Relaxed structures from a DFT study of a single Cu adatom on Rh(111) with a quarter monolayer of C

They can include metastable forms and reference structures, such as a clean host or a free molecule. Learned potentials proposed many of the starting structures, and made any amorphous part.

A clean slab (C4Rh64, net moment 0.8 μB), relaxed in r2SCAN+rVV10 with the first 32 atoms held:
68
Lattice="10.7147 0 0 5.3573 9.2792 0 0 0 23.4" pbc="T T F"
Rh 1.339 0.773 2
Rh 4.018 0.773 2
Rh 6.697 0.773 2
Rh 9.375 0.773 2
Rh 2.679 3.093 2
Rh 5.357 3.093 2
Rh 8.036 3.093 2
Rh 10.715 3.093 2
Rh 4.018 5.413 2
Rh 6.697 5.413 2
Rh 9.375 5.413 2
Rh 12.054 5.413 2
Rh 5.357 7.733 2
Rh 8.036 7.733 2
Rh 10.715 7.733 2
Rh 13.393 7.733 2
Rh 2.679 1.547 4.187
Rh 5.357 1.547 4.187
Rh 8.036 1.547 4.187
Rh 10.715 1.547 4.187
Rh 4.018 3.866 4.187
Rh 6.697 3.866 4.187
Rh 9.375 3.866 4.187
Rh 12.054 3.866 4.187
Rh 5.357 6.186 4.187
Rh 8.036 6.186 4.187
Rh 10.715 6.186 4.187
Rh 13.393 6.186 4.187
Rh 6.697 8.506 4.187
Rh 9.375 8.506 4.187
Rh 12.054 8.506 4.187
Rh 14.733 8.506 4.187
Rh 0 0 6.332
Rh 5.357 0 6.332
Rh 4.023 2.323 6.339
Rh 6.692 2.323 6.339
Rh 9.38 2.323 6.339
Rh 12.049 2.323 6.339
Rh 2.679 4.64 6.332
Rh 5.357 4.634 6.339
Rh 8.036 4.64 6.332
Rh 10.715 4.634 6.339
Rh 6.702 6.962 6.339
Rh 9.37 6.962 6.339
Rh 12.059 6.962 6.339
Rh 14.728 6.962 6.339
Rh 8.036 9.274 6.339
Rh 13.393 9.274 6.339
Rh 5.357 3.093 8.48
Rh 10.715 3.093 8.48
Rh 8.036 7.733 8.48
Rh 13.393 7.733 8.48
Rh 1.293 0.747 8.616
Rh 4.064 0.747 8.616
Rh 6.651 0.747 8.616
Rh 9.422 0.747 8.616
Rh 2.679 3.147 8.616
Rh 8.036 3.147 8.616
Rh 3.972 5.386 8.616
Rh 6.743 5.386 8.616
Rh 9.329 5.386 8.616
Rh 12.1 5.386 8.616
Rh 5.357 7.786 8.616
Rh 10.715 7.786 8.616
C 2.679 1.547 9.612
C 8.036 1.547 9.612
C 5.357 6.186 9.612
C 10.715 6.186 9.612

A clean slab (C4Rh64), relaxed in PBEsol with the first 32 atoms held:
68
Lattice="10.692 0 0 5.346 9.2596 0 0 0 23.3506" pbc="T T F"
Rh 1.337 0.772 1.996
Rh 4.01 0.772 1.996
Rh 6.683 0.772 1.996
Rh 9.356 0.772 1.996
Rh 2.673 3.087 1.996
Rh 5.346 3.087 1.996
Rh 8.019 3.087 1.996
Rh 10.692 3.087 1.996
Rh 4.01 5.402 1.996
Rh 6.683 5.402 1.996
Rh 9.356 5.402 1.996
Rh 12.029 5.402 1.996
Rh 5.346 7.716 1.996
Rh 8.019 7.716 1.996
Rh 10.692 7.716 1.996
Rh 13.365 7.716 1.996
Rh 2.673 1.543 4.178
Rh 5.346 1.543 4.178
Rh 8.019 1.543 4.178
Rh 10.692 1.543 4.178
Rh 4.01 3.858 4.178
Rh 6.683 3.858 4.178
Rh 9.356 3.858 4.178
Rh 12.029 3.858 4.178
Rh 5.346 6.173 4.178
Rh 8.019 6.173 4.178
Rh 10.692 6.173 4.178
Rh 13.365 6.173 4.178
Rh 6.683 8.488 4.178
Rh 9.356 8.488 4.178
Rh 12.029 8.488 4.178
Rh 14.702 8.488 4.178
Rh 0 0 6.314
Rh 5.346 0 6.314
Rh 4.014 2.318 6.322
Rh 6.678 2.318 6.322
Rh 9.36 2.318 6.322
Rh 12.024 2.318 6.322
Rh 2.673 4.63 6.314
Rh 5.346 4.625 6.322
Rh 8.019 4.63 6.314
Rh 10.692 4.625 6.322
Rh 6.687 6.947 6.322
Rh 9.351 6.947 6.322
Rh 12.033 6.947 6.322
Rh 14.697 6.947 6.322
Rh 8.019 9.254 6.322
Rh 13.365 9.254 6.322
Rh 5.346 3.087 8.456
Rh 10.692 3.087 8.456
Rh 8.019 7.716 8.456
Rh 13.365 7.716 8.456
Rh 1.292 0.746 8.582
Rh 4.054 0.746 8.582
Rh 6.638 0.746 8.582
Rh 9.4 0.746 8.582
Rh 2.673 3.138 8.582
Rh 8.019 3.138 8.582
Rh 3.965 5.376 8.582
Rh 6.727 5.376 8.582
Rh 9.311 5.376 8.582
Rh 12.073 5.376 8.582
Rh 5.346 7.768 8.582
Rh 10.692 7.768 8.582
C 2.673 1.543 9.586
C 8.019 1.543 9.586
C 5.346 6.173 9.586
C 10.692 6.173 9.586

A clean slab (C4Rh64), relaxed in RPBE with the first 32 atoms held:
68
Lattice="10.9002 0 0 5.4501 9.4399 0 0 0 23.8053" pbc="T T F"
Rh 1.363 0.787 2.035
Rh 4.088 0.787 2.035
Rh 6.813 0.787 2.035
Rh 9.538 0.787 2.035
Rh 2.725 3.147 2.035
Rh 5.45 3.147 2.035
Rh 8.175 3.147 2.035
Rh 10.9 3.147 2.035
Rh 4.088 5.507 2.035
Rh 6.813 5.507 2.035
Rh 9.538 5.507 2.035
Rh 12.263 5.507 2.035
Rh 5.45 7.867 2.035
Rh 8.175 7.867 2.035
Rh 10.9 7.867 2.035
Rh 13.625 7.867 2.035
Rh 2.725 1.573 4.26
Rh 5.45 1.573 4.26
Rh 8.175 1.573 4.26
Rh 10.9 1.573 4.26
Rh 4.088 3.933 4.26
Rh 6.813 3.933 4.26
Rh 9.538 3.933 4.26
Rh 12.263 3.933 4.26
Rh 5.45 6.293 4.26
Rh 8.175 6.293 4.26
Rh 10.9 6.293 4.26
Rh 13.625 6.293 4.26
Rh 6.813 8.653 4.26
Rh 9.538 8.653 4.26
Rh 12.263 8.653 4.26
Rh 14.988 8.653 4.26
Rh 0 0 6.437
Rh 5.45 0 6.437
Rh 4.092 2.363 6.438
Rh 6.808 2.363 6.438
Rh 9.543 2.363 6.438
Rh 12.258 2.363 6.438
Rh 2.725 4.72 6.437
Rh 5.45 4.715 6.438
Rh 8.175 4.72 6.437
Rh 10.9 4.715 6.438
Rh 6.818 7.083 6.438
Rh 9.533 7.083 6.438
Rh 12.268 7.083 6.438
Rh 14.983 7.083 6.438
Rh 8.175 9.434 6.438
Rh 13.625 9.434 6.438
Rh 5.45 3.147 8.608
Rh 10.9 3.147 8.608
Rh 8.175 7.867 8.608
Rh 13.625 7.867 8.608
Rh 1.319 0.762 8.761
Rh 4.131 0.762 8.761
Rh 6.769 0.762 8.761
Rh 9.581 0.762 8.761
Rh 2.725 3.197 8.761
Rh 8.175 3.197 8.761
Rh 4.044 5.482 8.761
Rh 6.856 5.482 8.761
Rh 9.494 5.482 8.761
Rh 12.306 5.482 8.761
Rh 5.45 7.917 8.761
Rh 10.9 7.917 8.761
C 2.725 1.573 9.748
C 8.175 1.573 9.748
C 5.45 6.293 9.748
C 10.9 6.293 9.748
